Relaxed surfaces of InTlP2 (P-4m2)

Miller indices refer to the conventional cell with roughly a = 4.2 Å, c = 5.9 Å. A slab's termination, or an adsorbate's site, needn't be the most stable one. Unless it was free, the lattice is the bulk crystal's, which may come from another functional.

A (001) slab (6 In, 12 P and 6 Tl atoms), relaxed in r2SCAN+rVV10:
24
Lattice="5.9488 0 0 0 5.9488 0 0 0 32.2479" pbc="T T F"
Tl 2.974 0 8.163
P 5.143 2.169 8.739
P 0.806 3.78 8.739
In 0 0 10.159
In 2.974 2.974 10.159
P 1.602 1.372 11.634
P 4.347 4.576 11.634
Tl 0 2.974 12.948
Tl 2.974 0 13.353
P 4.536 1.561 14.677
P 1.413 4.387 14.677
In 0 0 16.124
In 2.974 2.974 16.124
P 1.561 1.413 17.571
P 4.387 4.536 17.571
Tl 0 2.974 18.895
Tl 2.974 0 19.3
P 4.576 1.602 20.614
P 1.372 4.347 20.614
In 0 0 22.089
In 2.974 2.974 22.089
P 2.169 0.806 23.509
P 3.78 5.143 23.509
Tl 0 2.974 24.085

A (110) slab (10 In, 20 P and 10 Tl atoms), relaxed in r2SCAN+rVV10:
40
Lattice="5.9488 0 0 0 11.8986 0 0 0 29.2719" pbc="T T F"
P 2.216 2.177 7.209
P 3.733 3.772 7.209
Tl 0 8.924 7.964
Tl 0 2.975 8.527
In 2.698 0.549 9.098
In 3.251 5.401 9.098
P 4.518 7.403 9.97
P 1.431 10.444 9.97
P 4.657 1.478 10.319
P 1.292 4.471 10.319
Tl 2.974 8.924 11.482
Tl 2.974 2.975 11.722
In 5.87 6.084 11.708
In 0.079 11.764 11.708
P 1.498 7.469 13.124
P 4.45 10.379 13.124
P 1.511 1.401 13.174
P 4.438 4.548 13.174
In 3.052 0 14.636
Tl 0 2.975 14.602
In 2.897 5.949 14.636
Tl 0 8.924 14.669
P 4.45 1.519 16.147
P 1.498 4.43 16.147
P 4.438 7.351 16.098
P 1.511 10.497 16.098
In 0.079 0.135 17.564
In 5.87 5.814 17.564
Tl 2.974 8.924 17.55
Tl 2.974 2.975 17.79
P 1.292 7.428 18.953
P 4.657 10.42 18.953
P 1.431 1.454 19.302
P 4.518 4.495 19.302
In 3.251 6.498 20.174
In 2.698 11.35 20.174
Tl 0 8.924 20.745
Tl 0 2.975 21.308
P 3.733 8.127 22.063
P 2.216 9.721 22.063

A (213) slab (16 In, 32 P and 16 Tl atoms), relaxed in r2SCAN+rVV10 with the first 24 atoms held:
64
Lattice="8.4132 0 0 4.2062 18.3353 0 0 0 25.3184" pbc="T T F"
In 2.104 7.237 11.294
Tl 6.31 7.237 11.294
In 4.207 16.405 11.294
Tl 8.414 16.405 11.294
P 4.179 8.692 11.608
P 6.282 17.859 11.608
P 8.442 8.678 11.663
P 10.545 17.846 11.663
Tl 4.207 3.86 12.659
In 8.414 3.86 12.659
Tl 6.31 13.028 12.659
In 10.517 13.028 12.659
P 2.076 5.314 12.973
P 6.339 5.301 13.028
P 4.179 14.482 12.973
P 8.442 14.469 13.028
Tl 2.104 0.482 14.024
In 6.311 0.482 14.024
Tl 4.207 9.65 14.024
In 8.414 9.65 14.024
P 8.386 1.936 14.337
P 10.489 11.104 14.337
P 4.236 1.923 14.393
P 6.339 11.091 14.393
Tl 6.069 16.005 6.638
Tl 9.957 14.422 7.552
Tl 8.707 4.681 7.739
P 9.385 18.242 7.731
P 2.98 0.042 7.925
P 3.026 8.749 7.883
In 5.585 8.607 8.085
P 6.792 10.936 8.074
P 8.278 16.591 8.637
P 3.932 15.939 8.698
P 6.518 6.381 8.769
P 2.333 6.824 8.752
In 4.293 5.259 9.114
In 4.386 13.695 9.4
Tl 6.336 1.369 9.785
Tl 8.631 10.462 9.803
In 3.541 10.367 9.895
P 5.761 11.686 9.893
In 2.109 1.503 10
P 8.433 2.972 10.127
P 10.413 12.397 10.146
P 4.215 2.987 10.201
In 6.303 6.451 15.229
In 8.338 15.628 15.372
Tl 4.324 15.687 15.442
Tl 2.103 6.475 15.48
P 10.487 16.948 15.776
P 4.292 7.873 15.911
P 8.326 7.892 15.853
P 6.381 17.105 15.976
In 4.189 3.556 16.334
Tl 8.449 3.534 16.38
In 6.313 12.671 16.386
Tl 10.524 12.661 16.356
P 6.279 4.695 17.173
P 8.402 13.777 17.241
P 4.225 13.703 17.312
P 2.147 4.56 17.352
In 6.3 7.621 18.147
Tl 10.484 15.81 18.487

A (114) slab (8 In, 16 P and 8 Tl atoms), relaxed in r2SCAN+rVV10:
32
Lattice="5.9488 0 0 0 13.3021 0 0 0 24.9702" pbc="T T F"
Tl 3.42 10.472 7.144
P 5.173 13.223 7.546
P 4.369 4.51 8.271
P 0.863 11.875 8.308
In 5.619 2.306 8.395
In 2.96 13.223 9.201
Tl 5.617 6.408 9.505
P 4.397 8.721 9.572
P 1.679 2.027 9.854
In 5.924 10.635 10.425
Tl 3.062 4.109 10.538
P 4.375 12.532 11.195
P 1.524 6.06 11.292
Tl 5.914 1.257 11.726
In 3.071 8.113 11.671
P 1.521 10.007 12.386
P 4.495 3.296 12.584
Tl 2.94 12.046 13.244
In 0.096 5.19 13.299
P 4.498 7.244 13.678
P 1.4 0.772 13.775
Tl 0.088 9.195 14.432
In 2.95 2.668 14.546
P 4.653 11.277 15.116
P 1.422 4.583 15.398
Tl 2.643 6.895 15.465
In 5.934 0.08 15.769
In 2.645 10.997 16.576
P 3.838 1.428 16.662
P 1.394 8.793 16.7
P 2.199 0.081 17.424
Tl 0.446 2.832 17.826

A (301) slab (16 In, 32 P and 16 Tl atoms), relaxed in r2SCAN+rVV10 with the first 24 atoms held:
64
Lattice="8.4128 0 0 0 18.3369 0 0 0 25.2995" pbc="T T F"
Tl 2.103 1.448 10.944
Tl 6.31 1.448 10.944
In 0 10.616 10.944
In 4.206 10.616 10.944
P 0 2.935 11.294
P 4.206 2.935 11.294
P 2.103 12.025 11.276
P 6.31 12.025 11.276
Tl 2.103 7.239 12.309
Tl 6.31 7.239 12.309
In 0 16.407 12.309
In 4.206 16.407 12.309
P 2.103 17.816 12.641
P 6.31 17.816 12.641
P 0 8.725 12.659
P 4.206 8.725 12.659
In 0 3.861 13.673
In 4.206 3.861 13.673
Tl 2.103 13.029 13.673
Tl 6.31 13.029 13.673
P 2.103 5.269 14.005
P 6.31 5.269 14.005
P 0 14.516 14.024
P 4.206 14.516 14.024
In 4.539 0.333 7.094
P 3.462 2.857 7.417
P 8.309 2.735 7.633
P 1.812 1.803 8.214
P 6.958 1.154 8.324
P 4.175 9.889 8.477
P 8.361 9.88 8.48
In 0.479 17.864 8.596
Tl 6.266 8.42 8.779
Tl 2.065 8.458 8.779
In 4.04 4.568 9.358
In 8.302 4.679 9.492
P 4.26 15.86 9.729
P 6.159 6.044 9.768
P 2.012 6.097 9.806
P 0.132 15.594 9.81
Tl 2.346 14.22 10.038
Tl 6.233 14.261 10.009
In 4.197 9.76 15.007
In 8.399 9.758 15.009
Tl 2.107 0.476 15.136
Tl 6.325 0.465 15.132
P 0.006 1.972 15.401
P 4.217 1.965 15.388
P 2.091 11.154 15.466
P 6.299 11.159 15.471
In 0.002 15.965 16.085
In 4.21 15.962 16.082
Tl 2.106 6.404 16.444
Tl 6.299 6.407 16.442
P 4.201 7.966 16.845
P 8.408 7.954 16.835
P 2.107 16.974 17.021
P 6.311 16.972 17.026
In 4.206 3.495 17.416
In 8.412 3.505 17.42
Tl 2.09 9.725 18.15
Tl 6.307 9.717 18.152
P 2.106 4.518 18.323
P 6.306 4.521 18.321

A (100) slab (4 In, 8 P and 4 Tl atoms), relaxed in r2SCAN+rVV10 with the first 8 atoms held:
16
Lattice="4.2064 0 0 0 5.9493 0 0 0 29.1224" pbc="T T F"
In 0 0 11.406
P 2.103 1.447 11.406
Tl 2.103 2.975 13.51
P 0 4.502 13.51
In 0 0 15.613
P 2.103 1.447 15.613
Tl 2.103 2.975 17.716
P 0 4.502 17.716
P 2.103 1.611 6.944
In 0 0.395 7.626
Tl 2.103 2.929 9.218
P 0 4.472 9.316
P 2.103 1.409 19.808
In 0 5.909 19.884
Tl 2.103 3.367 21.478
P 0 4.665 22.129

A (112) slab (7 In, 14 P and 7 Tl atoms), relaxed in r2SCAN+rVV10:
28
Lattice="5.9488 0 0 0 8.4132 0 0 0 27.0767" pbc="T T F"
P 1.432 8.366 6.948
P 1.359 4.255 7.02
Tl 2.635 2.114 7.634
In 2.659 6.298 7.693
Tl 0.102 0.005 9.206
In 0.088 4.206 9.248
P 4.557 6.286 9.339
P 4.552 2.13 9.371
P 1.54 0.037 11.43
P 1.556 4.174 11.377
In 3.056 2.099 11.456
Tl 3.035 6.32 11.478
In 0.093 0.001 13.538
P 4.556 2.078 13.509
Tl 0.106 4.207 13.538
P 4.556 6.337 13.568
Tl 3.035 2.094 15.598
In 3.056 6.316 15.621
P 1.54 8.378 15.647
P 1.556 4.24 15.7
P 4.557 2.129 17.738
P 4.552 6.285 17.706
In 0.088 4.209 17.829
Tl 0.102 8.41 17.871
In 2.659 2.116 19.384
Tl 2.635 6.3 19.442
P 1.432 0.049 20.129
P 1.359 4.16 20.057

A (102) slab (12 In, 24 P and 12 Tl atoms), relaxed in r2SCAN+rVV10 with the first 16 atoms held:
48
Lattice="8.4128 0 0 0 10.3039 0 0 0 27.758" pbc="T T F"
P 0 0.882 12.09
P 4.206 0.882 12.09
In 0 3.435 12.057
In 4.206 3.435 12.057
P 2.103 4.271 13.239
P 6.31 4.271 13.239
Tl 2.103 6.87 13.272
Tl 6.31 6.87 13.272
In 0 0.001 14.486
In 4.206 0.001 14.486
P 0 7.752 14.519
P 4.206 7.752 14.519
P 2.103 0.836 15.668
P 6.31 0.836 15.668
Tl 2.103 3.435 15.701
Tl 6.31 3.435 15.701
P 5.192 7.536 7.245
P 7.427 7.536 7.245
Tl 2.103 3.58 7.434
In 4.309 9.815 7.804
In 8.31 9.815 7.804
P 2.103 0.691 8.231
P 6.31 0.987 8.374
Tl 6.31 3.565 9.068
P 0.243 4.258 9.619
P 3.963 4.258 9.619
In 4.298 6.81 9.621
In 8.321 6.81 9.621
P 2.103 7.68 10.725
Tl 2.103 0.003 10.805
Tl 6.31 0.001 10.868
P 6.31 7.706 10.905
In 0.01 6.811 16.847
In 4.196 6.811 16.847
P 0 4.259 17.045
P 4.206 4.259 17.045
P 2.103 7.849 17.982
P 6.31 7.849 17.951
Tl 2.103 0.347 18.257
Tl 6.31 0.341 18.257
In 4.209 3.231 19.486
In 8.411 3.231 19.486
P -0.001 0.716 19.67
P 4.207 0.716 19.67
Tl 2.103 6.107 19.702
Tl 6.31 6.113 19.679
P 2.103 4.013 20.873
P 6.31 4.028 20.87
